Relaxed structures from a DFT study of these cases:
- solid In(C4H10NO)(Me)2 (C4H10NO has SMILES CNCCC[O-]); molecular crystal, 2 formula units per primitive cell, hypothetical packing copied from the Ga analogue
- gaseous In(C4H10NO)(Me)2 (C4H10NO has SMILES CNCCC[O-]); 2 formula units per primitive cell, hypothetical packing copied from the Ga analogue

They can include metastable forms, forms that only their symmetry keeps from distorting, and reference structures, such as a clean host or a free molecule. Many lattices were held, and may come from another functional.

The crystal (InC6H16NO), relaxed in rev-vdW-DF2 with the lattice free:
{"group": "P2_1", "cell": {"a": 7.613, "b": 7.245, "c": 8.402, "beta": 102.32}, "sites": [["C", "2a", 0.181, 0.2235, 0.0054], ["C", "2a", 0.1858, 0.4997, 0.3846], ["C", "2a", 0.2037, 0.3523, 0.5171], ["C", "2a", 0.2141, 0.1531, 0.4582], ["C", "2a", 0.2939, 0.7525, 0.789], ["C", "2a", 0.3403, 0.6869, 0.216], ["H", "2a", 0.0758, 0.4636, 0.2803], ["H", "2a", 0.0858, 0.3644, 0.5739], ["H", "2a", 0.0947, 0.3467, 0.9965], ["H", "2a", 0.095, 0.1262, 0.358], ["H", "2a", 0.104, 0.1038, 0.0339], ["H", "2a", 0.1492, 0.6339, 0.432], ["H", "2a", 0.2009, 0.0593, 0.5597], ["H", "2a", 0.2161, 0.2007, 0.8866], ["H", "2a", 0.2221, 0.7774, 0.6629], ["H", "2a", 0.2256, 0.6705, 0.1124], ["H", "2a", 0.2534, 0.6171, 0.8284], ["H", "2a", 0.256, 0.8597, 0.8681], ["H", "2a", 0.323, 0.8155, 0.2822], ["H", "2a", 0.3236, 0.3819, 0.6137], ["H", "2a", 0.4585, 0.5497, 0.4266], ["H", "2a", 0.464, 0.699, 0.1684], ["In", "2a", 0.4186, 0.2578, 0.2016], ["N", "2a", 0.3536, 0.5244, 0.324], ["O", "2a", 0.3762, 0.1104, 0.4086]]}

A free molecule (6 C, 16 H, 1 In, 1 N and 1 O atoms), relaxed in rev-vdW-DF2:
25
pbc="F F F"
H -1.344 -1.015 2.034
H -1.661 -2.678 1.487
H 0.564 -2.733 0.345
H 0.663 -2.493 2.101
H 3.145 0.447 -0.526
H 2.004 1.692 0.056
H 2.007 1.236 -1.669
H 2.305 -1.039 1.132
H 0.982 -0.003 1.718
H -1.968 2.848 0.822
H -0.255 2.522 1.181
H -1.53 1.533 1.949
H -2.317 1.241 -3.055
H -1.39 -0.281 -3.178
H -0.547 1.3 -3.231
H 1.142 -0.902 -1.073
O -1.676 -1.288 -0.025
C -1.153 -1.734 1.199
C 0.359 -2.008 1.155
C 2.124 0.853 -0.645
C 1.24 -0.774 0.97
C -1.238 2.054 1.026
C -1.379 0.742 -2.779
N 1.09 -0.155 -0.371
In -1.166 0.634 -0.624

A free molecule (6 C, 16 H, 1 In, 1 N and 1 O atoms), relaxed in rev-vdW-DF2:
25
pbc="F F F"
H -1.289 -1.056 2.054
H -1.623 -2.708 1.484
H 0.566 -2.74 0.274
H 0.716 -2.54 2.031
H 3.129 0.47 -0.585
H 1.994 1.694 0.053
H 1.961 1.281 -1.682
H 2.332 -1.066 1.053
H 1.027 -0.041 1.695
H -0.259 2.605 1.131
H -1.344 1.503 2.028
H -2.023 2.767 0.965
H -2.367 1.333 -2.977
H -1.527 -0.236 -3.137
H -0.602 1.298 -3.199
H 1.121 -0.878 -1.119
O -1.683 -1.289 0.002
C -1.124 -1.758 1.2
C 0.386 -2.033 1.106
C 2.103 0.873 -0.672
C 1.264 -0.796 0.924
C -1.204 2.045 1.082
C -1.451 0.781 -2.729
N 1.081 -0.148 -0.399
In -1.183 0.64 -0.582
